Relaxed structures from a DFT study of an O vacancy near the interface of Hf0.5Zr0.5O2/SiO2 on Si(001)

They can include metastable forms and reference structures, such as a clean host or a free molecule. Learned potentials proposed many of the starting structures, and made any amorphous part.

A periodic cell (H8Hf34O259Si244Zr32), relaxed in HSE06:
577
Lattice="10.8885 10.8885 0 -10.8885 10.8885 0 1.0861 -0.355 38.0228" pbc="T T T"
O -2.557 8.121 0.216
O -8.025 13.616 0.155
O 2.862 13.621 0.163
O -2.55 19.009 0.22
Si 2.034 7.082 0.303
Si -1.411 9.271 0.26
Si -6.852 14.745 0.288
Si 4.042 14.741 0.296
Si -1.408 20.162 0.273
Si 1.604 1.731 0.421
Si -6.77 9.396 0.437
Si 4.136 9.423 0.446
Si 1.607 12.621 0.436
Si 2.022 17.947 0.384
Si -3.671 6.977 0.5
Si -3.665 17.869 0.515
Si -1.701 3.577 0.62
Si -3.374 12.691 0.587
Si 7.517 12.687 0.585
Si -1.7 14.468 0.629
Si 0.27 8.151 1.523
Si -8.049 10.95 1.629
Si 2.844 10.956 1.644
Si 0.259 19.041 1.555
Si 3.024 5.486 1.685
Si -2.394 10.908 1.716
Si 8.496 10.91 1.724
Si -5.21 13.679 1.665
Si 5.684 13.675 1.668
Si 3.039 16.353 1.727
Si -2.563 5.392 1.805
Si -5.24 8.197 1.752
Si 5.65 8.201 1.758
Si -2.563 16.28 1.818
Si 0.113 2.769 1.857
Si 0.112 13.657 1.867
Si -1.08 6.805 2.985
Si -9.348 9.541 3.006
Si 1.536 9.535 2.997
Si -3.842 9.578 3.049
Si -6.607 12.276 2.984
Si 4.284 12.28 2.995
Si -1.087 17.69 3.007
Si 1.572 4.176 3.055
Si -6.534 6.807 3.132
Si 4.343 6.804 3.117
Si 7.048 9.579 3.057
Si 1.571 15.053 3.077
Si -1.092 1.301 3.197
Si -3.951 4.117 3.162
Si -1.097 12.184 3.197
Si -3.957 15.002 3.165
Si -2.529 2.715 4.44
Si 0.225 5.498 4.436
Si -7.965 8.197 4.391
Si -2.467 8.17 4.366
Si 2.92 8.196 4.384
Si -5.248 10.922 4.386
Si 5.642 10.923 4.392
Si -7.952 13.643 4.373
Si -2.532 13.602 4.44
Si 2.939 13.638 4.389
Si 0.225 16.384 4.449
Si -2.471 19.06 4.378
Si -5.234 5.474 4.541
Si 5.645 5.476 4.534
Si -10.621 10.844 4.5
Si 0.267 10.839 4.495
Si -1.145 4.101 5.771
Si 4.258 4.09 5.803
Si -3.817 6.844 5.802
Si 7.062 6.842 5.803
Si 1.577 6.852 5.779
Si -1.143 9.503 5.796
Si 4.293 9.549 5.761
Si -6.592 9.551 5.763
Si -9.272 12.272 5.785
Si -3.899 12.258 5.783
Si 1.614 12.265 5.789
Si 6.993 12.261 5.785
Si -1.148 14.986 5.775
Si 4.263 14.98 5.81
Si 1.579 17.742 5.786
Si -1.141 20.394 5.801
Si 0.222 2.737 7.131
Si 2.917 5.48 7.137
Si -5.216 8.199 7.137
Si 5.669 8.198 7.138
Si -2.517 10.892 7.114
Si 8.372 10.894 7.118
Si -5.245 13.625 7.141
Si 0.221 13.622 7.133
Si 5.647 13.625 7.144
Si 2.92 16.369 7.141
Si -2.486 5.456 7.164
Si 0.216 8.164 7.166
Si -7.928 10.917 7.159
Si 2.96 10.912 7.161
Si -2.49 16.344 7.164
Si 0.216 19.055 7.17
Si -1.163 1.371 8.476
Si -3.879 4.091 8.499
Si 1.568 4.123 8.491
Si -6.583 6.819 8.492
Si -1.136 6.814 8.538
Si 4.302 6.817 8.491
Si -9.308 9.54 8.499
Si 1.579 9.536 8.499
Si -3.853 9.554 8.503
Si 7.034 9.555 8.503
Si -6.567 12.276 8.526
Si -1.165 12.257 8.476
Si 4.321 12.274 8.526
Si -3.883 14.978 8.498
Si 1.568 15.01 8.491
Si -1.138 17.702 8.537
Si 2.959 2.792 9.84
Si 0.176 10.875 9.829
Si 11.065 10.877 9.83
Si 2.959 13.68 9.839
Si 0.217 5.449 9.888
Si -5.232 5.454 9.863
Si 5.654 5.453 9.863
Si -7.928 8.191 9.859
Si -2.515 8.184 9.88
Si 2.959 8.188 9.86
Si 8.373 8.185 9.88
Si -5.187 10.92 9.871
Si 5.701 10.919 9.872
Si -2.534 13.603 9.855
Si 8.356 13.604 9.857
Si 0.216 16.337 9.887
Si 1.568 1.387 11.076
Si 1.567 12.275 11.074
Si -1.196 4.093 11.2
Si -3.894 6.824 11.222
Si 1.592 6.828 11.22
Si 6.993 6.824 11.22
Si -6.526 9.542 11.201
Si 4.362 9.541 11.2
Si -1.197 14.98 11.197
Si 1.592 17.718 11.217
Si 4.322 4.114 11.273
Si -1.176 9.546 11.266
Si 9.713 9.547 11.265
Si -3.855 12.255 11.289
Si 7.034 12.255 11.289
Si 4.322 15.002 11.272
Si 0.179 2.661 12.437
Si -7.915 10.981 12.404
Si 2.973 10.981 12.403
Si 0.179 13.549 12.435
Si -2.545 5.471 12.576
Si 2.971 5.525 12.61
Si -5.2 8.188 12.636
Si 0.225 8.18 12.58
Si 5.688 8.187 12.636
Si -2.546 16.359 12.574
Si 2.971 16.414 12.608
Si 0.226 19.069 12.578
Si -2.552 10.857 12.7
Si 8.337 10.857 12.699
Si -5.206 13.627 12.66
Si 5.683 13.627 12.66
Si 1.536 4.051 13.711
Si -9.216 9.612 13.745
Si 1.673 9.612 13.745
Si 1.536 14.94 13.708
Si -1.154 6.825 13.932
Si -6.605 12.212 13.93
Si -1.098 12.219 13.93
Si 4.283 12.211 13.928
Si 9.79 12.219 13.931
Si -1.154 17.713 13.929
Si -3.872 15.021 14.027
Si 7.016 15.02 14.028
Si -6.631 6.931 14.053
Si 4.259 6.93 14.054
Si -3.878 9.487 14.154
Si 7.01 9.486 14.152
Si 2.626 2.527 15.071
Si 0.047 5.187 15.067
Si 2.626 13.416 15.069
Si 0.048 16.076 15.065
Si 0.567 0.192 15.164
Si -2.161 2.975 15.193
Si -7.604 8.787 15.22
Si 3.285 8.787 15.22
Si -5.785 10.412 15.23
Si 5.104 10.412 15.229
Si 0.567 11.081 15.163
Si -2.161 13.865 15.191
Si -5.03 5.777 15.322
Si 5.86 5.775 15.322
Si -2.641 7.854 15.472
Si 8.247 7.853 15.47
O 1.568 1.403 15.601
O 1.567 12.293 15.6
O -1.046 4.092 15.668
O -1.045 14.981 15.667
O -3.821 6.774 15.772
O 7.069 6.774 15.772
H 0.83 5.811 16.155
H 0.831 16.7 16.153
O 3.047 3.332 16.417
O 3.047 14.222 16.415
O -2.717 13.103 16.525
O 8.172 13.1 16.527
O 0.329 10.263 16.566
H -5.506 10.839 16.631
H 5.383 10.839 16.63
O 0.328 21.152 16.567
O 5.133 5.409 16.733
O 2.505 8.672 16.69
O 5.13 16.301 16.733
O 2.504 19.561 16.691
O -1.972 8.111 16.959
O -1.971 19 16.957
Si 1.3 9.38 17.538
Si 1.3 20.27 17.54
O -4.415 14.444 17.929
O 6.474 14.448 17.923
Si 2.583 3.4 17.963
O -0.846 5.944 18.006
Si -3.024 13.625 18.024
Si 7.863 13.626 18.025
Si 2.583 14.289 17.961
O -0.845 16.832 18.003
O 1.067 4.009 18.087
Si 5.314 4.658 18.142
O 1.068 14.898 18.085
Si 5.314 15.549 18.14
Si -1.091 7.533 18.204
O 0.348 8.269 18.224
Si -1.091 18.421 18.203
O 0.347 19.159 18.225
O -1.666 3.507 18.502
O -1.665 14.396 18.5
O 3.823 4.223 18.637
O -8.239 12.812 18.59
O 2.65 12.812 18.586
O 3.824 15.11 18.636
Si -0.387 15.411 18.65
Si -0.387 4.522 18.651
O -8.911 10.28 18.702
O 1.978 10.279 18.701
O -3.407 12.412 18.993
O 7.473 12.416 18.996
O -4.957 5.583 19.319
O 5.932 5.583 19.32
Si -8.83 11.664 19.541
Si 2.059 11.664 19.537
O -1.856 7.776 19.642
O -1.86 18.662 19.639
O 0.55 1.259 19.918
O 0.552 12.148 19.917
O -4.241 10.111 20.004
O 6.642 10.113 20.006
O -0.172 4.757 20.227
O -0.173 15.646 20.226
Si -3.364 11.462 20.285
Si 7.519 11.464 20.287
O -1.775 11.152 20.491
O 9.109 11.155 20.488
Si -4.519 5.222 20.837
Si -4.519 16.111 20.838
O -7.963 11.505 20.888
O 2.929 11.505 20.884
Si -0.511 1.038 21.089
O -3.071 4.582 21.12
Si -0.507 11.926 21.09
O -3.071 15.471 21.121
Si -1.683 8.017 21.241
Si -1.684 18.904 21.238
Hf -4.893 8.826 21.329
Hf 5.994 8.826 21.333
O -4.534 6.696 21.531
O 6.354 6.696 21.532
O -5.61 15.078 21.483
O 5.279 15.077 21.48
O -0.51 8.969 21.625
O -0.509 19.857 21.614
O 3.257 5.787 21.725
O -3.826 12.13 21.671
O 7.058 12.13 21.675
O 3.257 16.676 21.719
Zr -1.168 4.49 21.843
Zr -1.167 15.378 21.842
O -0.86 2.427 21.919
O -6.738 8.262 21.943
O 4.15 8.262 21.945
O -0.857 13.315 21.919
O -3.03 8.594 22.047
O 7.859 8.594 22.047
O -1.56 6.614 22.097
O -1.559 17.502 22.097
O 2.853 3.177 22.214
Si 3.891 4.395 22.248
O 1.559 7.716 22.207
O 2.853 14.064 22.208
Si 3.89 15.283 22.243
O 1.558 18.603 22.2
O 0.139 0.298 22.379
Si 3.024 7.212 22.432
O 0.146 11.188 22.38
Si 3.023 18.1 22.427
O -5.459 10.278 22.621
O 5.427 10.279 22.626
Hf -7.757 11.957 22.801
Hf 3.132 11.958 22.795
O 0.392 4.81 23.19
Zr 0.696 9.251 23.169
O 0.394 15.695 23.191
Zr 0.693 20.137 23.162
O -8.301 9.994 23.314
O 2.592 9.999 23.319
Zr -3.306 6.658 23.367
Zr -3.305 17.547 23.368
Hf -4.308 11.767 23.567
Hf 6.578 11.767 23.57
O -6.007 12.833 23.608
O 4.876 12.829 23.616
O 1.584 1.844 23.762
O 1.59 12.734 23.765
O 3.843 4.617 23.904
O -4.424 5.039 23.873
O 3.841 15.507 23.898
O -4.422 15.93 23.878
Hf -0.457 1.571 23.984
O -2.036 4.898 23.977
Hf -0.452 12.461 23.985
O -2.479 12.889 24.043
O 8.404 12.891 24.043
O -2.034 15.784 23.976
O 3.346 7.227 24.102
O -5.011 7.63 24.105
O 5.878 7.63 24.107
O 3.344 18.114 24.097
Hf 1.844 3.849 24.224
Zr -6.448 9.222 24.172
Zr 4.441 9.223 24.18
Hf 1.847 14.738 24.226
O 0.581 7.854 24.728
O 0.579 18.738 24.719
Zr -0.464 6.046 24.784
O -2.168 7.466 24.834
O -0.254 10.661 24.801
O 10.626 10.658 24.796
Zr -0.464 16.931 24.785
O -2.168 18.349 24.838
O -4.65 10.184 24.941
O 6.24 10.182 24.943
Hf 5.037 5.946 25.048
Hf 5.037 16.832 25.043
O -7.18 11.231 25.126
O 3.711 11.225 25.147
Zr -3.381 14.527 25.076
Zr 7.505 14.529 25.076
O 0.109 3.084 25.309
O 0.112 13.972 25.313
O 1.382 5.499 25.502
O 1.384 16.387 25.502
O -4.319 12.598 25.566
O 6.568 12.595 25.572
Zr -6.355 13.104 25.768
Zr 4.532 13.096 25.78
O 2.701 3.026 25.948
O 2.703 13.916 25.953
O -5.304 14.93 25.987
O 5.581 14.928 25.985
Hf 2.15 7.332 26.077
O -7.189 8.788 26.081
O 3.702 8.783 26.09
Hf 2.148 18.224 26.068
O -4.188 6.282 26.38
O 6.699 6.289 26.388
O 3.758 6.056 26.575
O -2.264 9.769 26.588
O 8.625 9.76 26.589
O 3.757 16.946 26.571
O -1.107 6.01 26.659
O -1.101 16.899 26.663
Hf -2.589 7.594 26.841
Hf 8.306 7.588 26.846
Hf -0.353 10.454 26.849
Hf 10.534 10.456 26.844
Zr -4.059 10.653 26.811
Zr 6.835 10.651 26.812
O 1.46 0.792 26.924
O 1.273 9.135 26.947
O 1.468 11.679 26.939
O 1.268 20.023 26.935
O -2.907 3.76 26.976
Zr -7.866 10.486 26.971
Zr 3.026 10.479 26.987
O -2.905 14.652 26.975
O -0.955 1.48 27.124
O -0.945 12.369 27.132
Hf 0.924 2.73 27.213
Hf 0.926 13.617 27.215
O -6.181 11.799 27.397
O 4.711 11.792 27.414
O -4.367 8.818 27.622
O 6.52 8.823 27.637
Zr -4.396 4.935 27.952
Zr -4.392 15.827 27.956
O 1.895 6.885 28.117
O -0.929 7.928 28.103
O 1.897 17.777 28.109
O -0.927 18.813 28.112
O -3.619 12.046 28.234
O 7.269 12.037 28.243
O -0.504 3.93 28.266
O -0.5 14.82 28.27
O 2.243 3.77 28.389
O 2.239 14.665 28.396
Hf -2.016 13.408 28.464
Hf 8.871 13.405 28.463
O -5.978 14.567 28.519
O 4.905 14.557 28.515
Zr 3.352 5.479 28.571
O -2.872 6.185 28.606
Zr 3.349 16.375 28.563
O -2.864 17.069 28.61
Hf -0.941 5.871 28.818
Hf -0.93 16.762 28.828
O -5.688 6.413 28.913
O 5.201 6.42 28.925
O -8.118 9.713 28.95
O -0.275 10.337 28.94
O 10.611 10.338 28.934
O 2.776 9.705 28.976
Zr 0.814 8.516 29.06
Zr 0.82 19.412 29.054
Zr -5.287 12.786 29.267
Zr 5.6 12.783 29.268
O 0.907 1.872 29.436
Hf -5.119 8.346 29.456
Hf 5.775 8.347 29.465
O 0.916 12.76 29.457
O -3.594 14.365 29.485
O 7.285 14.356 29.481
O -5.487 10.475 29.7
O 5.394 10.461 29.729
O -7.156 12.398 29.959
O 3.73 12.39 29.973
O 0.166 6.935 30.193
O 0.19 17.827 30.195
Hf 2.35 2.965 30.278
O -1.638 12.767 30.345
O 9.245 12.762 30.345
Hf 2.358 13.86 30.283
O 2.899 5.088 30.45
O -3.519 8.23 30.459
O 7.381 8.222 30.455
O 2.908 15.983 30.452
Hf -7.28 10.37 30.592
Hf 3.604 10.372 30.615
Zr -0.009 11.378 30.664
Zr 10.882 11.382 30.661
O -1.359 4.658 30.819
O -1.338 15.554 30.835
O -6.467 8.488 30.972
O 4.422 8.473 31.013
O 0.886 9.351 30.975
O 0.901 20.255 30.967
O -5.051 13.408 31.328
O 5.838 13.39 31.332
Zr -2.974 14.148 31.491
Zr 7.906 14.137 31.49
O 1.97 0.856 31.679
O 1.032 3.678 31.724
O 1.976 11.704 31.699
O 1.061 14.577 31.736
Si -0.329 4.497 32.038
Si -3.187 8.429 32.023
Si 7.739 8.429 32.015
Si -0.3 15.392 32.051
O 3.49 3.371 32.151
O -3.811 4.947 32.176
Hf 0.248 7.866 32.231
O 3.501 14.257 32.153
O -3.809 15.842 32.188
Hf 0.297 18.756 32.228
O 2.393 7.198 32.349
O -1.732 7.86 32.279
O 2.417 18.101 32.34
O -1.688 18.763 32.263
O -3.426 9.973 32.407
O 7.494 9.975 32.385
O -1.015 11.009 32.37
O 9.896 11.028 32.383
Zr 2.466 5.146 32.576
Si -6.064 13.491 32.602
Si 4.825 13.477 32.606
Zr 2.526 16.073 32.561
O 0.322 5.813 32.693
O -3.08 12.614 32.716
O 7.807 12.608 32.723
O 0.357 16.707 32.703
O -4.385 7.613 32.849
O -7.667 9.844 32.772
O 3.224 9.815 32.842
O 6.556 7.616 32.855
Hf 4.044 7.918 32.995
Hf -6.809 7.964 33.036
Si -2.483 11.153 33.02
Si 8.421 11.154 33.02
O -6.621 12.007 32.974
O 4.264 11.991 32.976
O 4.776 6.001 33.124
Si 2.756 11.345 33.1
Si -8.131 11.366 33.073
O 4.749 16.851 33.053
O -1.118 3.598 33.165
Si -4.495 5.961 33.195
Si 6.428 5.98 33.216
O -1.095 14.493 33.176
O -5.462 14.207 33.934
O 5.429 14.193 33.939
O 0.284 8.745 34
O 0.318 19.611 34.019
O 1.937 0.786 34.392
O 1.933 11.67 34.412
O 2.453 5.237 34.488
O 2.453 16.128 34.514
O -3.675 5.865 34.599
O -2.629 10.977 34.64
O 8.259 10.965 34.639
O -3.652 16.747 34.618
Si -0.892 3.44 34.822
Si -0.881 14.334 34.832
O 3.442 18.537 34.898
O 0.63 2.879 35.164
O 0.639 13.771 35.183
O -1.59 7.462 35.339
O -2.079 13.408 35.347
O 8.807 13.395 35.346
O -1.593 18.361 35.35
O 3.493 2.536 35.422
O -1.246 4.907 35.382
Si 2.579 6.629 35.401
Si -0.098 8.15 35.446
O 3.495 13.421 35.43
O -1.221 15.804 35.397
Si 1.966 1.951 35.531
Si 1.968 12.837 35.547
Si -5.774 13.692 35.464
Si 5.119 13.683 35.472
Si 2.475 17.383 35.535
Si -0.106 19.047 35.459
Si -2.378 6.071 35.569
O -4.677 12.477 35.606
O 6.212 12.467 35.616
Si -2.361 16.959 35.588
Si 7.822 12.14 35.657
Si -3.067 12.152 35.656
O 1.01 7.036 35.778
O 0.972 17.906 35.831
O -0.072 9.234 36.689
O -5.443 14.693 36.707
O 5.445 14.69 36.712
O -0.063 20.127 36.701
O 2.955 5.993 36.899
O 1.884 1.261 36.994
O 1.888 12.146 37.009
O 2.903 16.812 36.994
O -3.006 6.014 37.065
O -2.99 16.897 37.081
H -5.039 9.614 37.249
O -2.728 11.704 37.158
O 8.164 11.692 37.16
H -0.139 3.642 37.31
H 5.882 9.658 37.273
H -0.135 14.537 37.322
O -6.77 7.913 37.987
O 4.134 7.958 37.964
